Relaxed structures: Pnma SrCaSn(001) on Cmc21 Bi2GeO5(110)

1 cell of SrCaSn(001) on 1 of Bi2GeO5(110), with [010] along [001]; the film is strained by +4.2% and −1.4% in the plane and −1.6% along its normal. The learned potential PET-MAD placed the film on the substrate, for up to three pairs of terminations. DFT then relaxed up to 6 Å on each side of the interface, with the rest of the substrate held and the rest of the film rigid, and the same atoms of each slab alone.

The interface (16 Bi, 10 Ca, 8 Ge, 40 O, 10 Sn and 10 Sr atoms), relaxed in r2SCAN+rVV10:
94
Lattice="5.356 0 0 0 8.3015 0 0 0 57.6" pbc="T T F"
Bi 4.975 4.072 6.906
O 3.476 5.552 7.28
O 3.787 2.497 7.49
O 0.701 3.326 8.517
Ge 2.99 6.582 8.593
O 3.189 8.277 8.588
Bi 5.094 1.25 8.71
O 1.252 6.256 8.899
Bi 2.475 3.513 9.982
O 3.907 5.916 9.992
Ge 0.277 6.038 10.39
O 4.147 1.88 10.508
O 1.452 1.786 10.706
O 0.794 4.546 11.083
O 0.457 7.396 11.441
Bi 2.665 0.076 11.574
Bi 5.35 2.529 12.252
O 3.13 3.69 12.286
O 4.139 0.833 13.144
O 1.461 0.799 13.243
O 3.13 6.559 13.29
Ge 2.844 4.867 13.523
Bi 0.017 7.514 13.931
O 1.132 4.69 14.028
O 3.81 4.366 14.957
Bi 2.695 1.542 15.054
Ge 0.166 4.189 15.462
O 0.452 2.497 15.695
O 4.139 8.257 15.742
O 1.461 8.222 15.841
O 0.452 5.366 16.699
Bi 2.695 6.513 16.793
Bi 0.017 0.732 17.368
O 3.13 1.878 17.462
O 4.139 7.324 18.32
O 1.461 7.289 18.419
O 3.13 4.748 18.466
Ge 2.844 3.056 18.699
Bi 0.017 5.703 19.107
O 1.132 2.879 19.204
O 3.81 2.554 20.132
Bi 2.695 8.032 20.229
Ge 0.166 2.378 20.638
O 0.452 0.685 20.871
O 4.139 6.446 20.918
O 1.461 6.411 21.017
O 0.48 3.538 21.879
Bi 2.629 4.667 21.99
Bi 5.327 7.289 22.508
O 3.206 0.127 22.63
O 1.408 5.474 23.596
O 4.07 5.576 23.562
O 3.142 2.913 23.711
Ge 2.971 1.216 23.97
O 1.315 0.819 24.503
Bi 5.3 3.987 24.491
O 4.058 0.516 25.247
Bi 2.629 6.263 25.264
Ge 0.313 0.734 25.983
O 4.046 4.885 26.128
O 1.354 4.782 26.181
O 0.449 2.118 27.016
Bi 2.65 3.171 26.999
O 0.828 7.693 26.972
Sr 5.25 5.709 28.092
Ca 1.516 0.657 28.906
Sn 2.305 3.94 29.644
Ca 4.918 3.039 30.912
Sn 4.723 8.16 31
Sr 2.186 6.118 31.936
Sr 2.232 1.733 32.999
Sn 4.872 4.086 33.861
Ca 4.875 7.302 34.129
Ca 2.195 4.754 35.522
Sn 2.196 7.976 35.79
Sr 4.872 2.02 36.582
Sr 4.875 6.169 37.793
Sn 2.199 3.822 38.588
Ca 2.197 0.604 38.854
Ca 4.877 3.151 40.253
Sn 4.875 8.231 40.517
Sr 2.199 5.887 41.314
Sr 2.195 1.736 42.523
Sn 4.872 4.086 43.317
Ca 4.875 7.302 43.585
Ca 2.195 4.754 44.978
Sn 2.196 7.976 45.246
Sr 4.874 1.981 46.048
Sr 4.874 6.125 47.228
Sn 2.196 3.879 48.127
Ca 2.196 0.687 48.319
Ca 4.874 2.94 49.791
Sn 4.873 8.12 49.845
Sr 2.196 6.269 50.604

The strained slab of Pnma SrCaSn(001) alone (10 Ca, 10 Sn and 10 Sr atoms), relaxed in r2SCAN+rVV10:
30
Lattice="5.356 0 0 0 8.3015 0 0 0 35.84" pbc="T T F"
Sr 4.928 5.806 6.869
Sn 2.249 3.953 7.623
Ca 2.243 0.83 7.686
Ca 4.926 3.079 9.152
Sn 4.924 8.191 9.347
Sr 2.25 5.943 10.246
Sr 2.249 1.782 11.424
Sn 4.926 4.089 12.228
Ca 4.928 7.305 12.496
Ca 2.248 4.757 13.889
Sn 2.249 7.979 14.157
Sr 4.925 2.024 14.949
Sr 4.929 6.172 16.159
Sn 2.252 3.825 16.954
Ca 2.25 0.608 17.22
Ca 4.93 3.154 18.619
Sn 4.928 8.234 18.884
Sr 2.252 5.89 19.68
Sr 2.248 1.74 20.889
Sn 4.926 4.089 21.684
Ca 4.928 7.305 21.952
Ca 2.248 4.757 23.344
Sn 2.249 7.979 23.613
Sr 4.927 1.984 24.415
Sr 4.928 6.128 25.595
Sn 2.249 3.882 26.493
Ca 2.249 0.69 26.685
Ca 4.927 2.943 28.158
Sn 4.926 8.123 28.212
Sr 2.249 6.272 28.971
